Relaxed surfaces of BaPbCo2Fe2F12 (Cc)

Miller indices refer to the conventional cell with roughly a = 11.6 Å, b = 11.6 Å, c = 10.0 Å, beta = 125.3°. A slab's termination, or an adsorbate's site, needn't be the most stable one. Unless it was free, the lattice is the bulk crystal's, which may come from another functional.

A (001) slab (4 Ba, 8 Co, 48 F, 8 Fe and 4 Pb atoms, net moment 9.2 μB), relaxed in r2SCAN with the first 36 atoms held:
72
Lattice="8.2009 0 0 -0.1548 8.1994 0 0 0 29.8825" pbc="T T F"
F 5.057 1.105 11.887
Ba 7.146 3.067 11.916
F 0.924 5.106 11.892
F 1.111 1.004 11.951
F 5.109 4.965 11.953
Pb 2.929 7.185 12.337
F 4.891 7.189 13.695
F 7.133 1.127 13.803
F 2.979 5.255 13.812
F 1.034 7.117 13.795
F 3.104 0.849 13.91
Fe 0.971 0.997 13.929
Co 5.159 1.002 13.927
F 1.035 3.081 13.903
F 7.151 4.977 13.909
Co 0.926 5.1 13.941
Fe 5.1 5.113 13.926
F 5.044 3.016 14.008
F 5.138 0.912 15.939
F 1.033 1.021 15.88
Ba 3.035 3.039 15.904
F 1.098 5.039 15.941
F 4.957 5.164 15.875
Pb 7.038 7.177 16.325
F 7.071 5.215 17.682
F 7.225 0.873 17.783
F 4.974 3.088 17.79
F 0.768 7.163 17.799
F 3.06 0.948 17.891
Co 1.039 1.02 17.928
Fe 5.142 1.052 17.916
F 1.124 2.997 17.896
Fe 0.95 5.045 17.913
Co 5.062 5.063 17.915
F 5.176 7.122 17.898
F 3.046 5.141 17.995
F 5.331 0.784 8.036
F 0.997 1.223 7.976
F 0.975 4.889 8.011
F 5.237 5.369 7.992
Pb 2.574 3.045 8.172
Ba 6.981 7.159 8.17
F 3.052 1.31 9.768
F 3.013 4.796 9.805
F 0.945 7.192 9.821
Fe 5.086 1.009 9.911
F 5.271 3.052 9.921
Co 5.033 5.082 9.911
Fe 0.978 5.168 9.945
Co 1.036 0.979 9.956
F 0.991 3.04 9.977
F 7.12 5.211 10.015
F 7.196 0.886 10.095
F 4.866 7.147 10.115
F 1.138 0.837 19.899
F 5.141 1.008 19.87
F 5.176 5.007 19.908
F 0.852 5.158 19.866
Ba 2.965 7.17 19.893
Pb 7.105 3.141 20.412
Fe 1.055 0.997 21.909
Co 5.071 1.03 21.914
F 7.262 1.151 21.89
F 5.294 3.042 21.936
F 0.796 3.143 21.909
F 7.034 5.034 21.937
Co 1.013 5.153 21.91
Fe 5.03 5.206 21.921
F 3.006 1.015 22.024
F 3.087 5.163 21.951
F 1.093 7.123 21.968
F 4.864 7.24 21.956
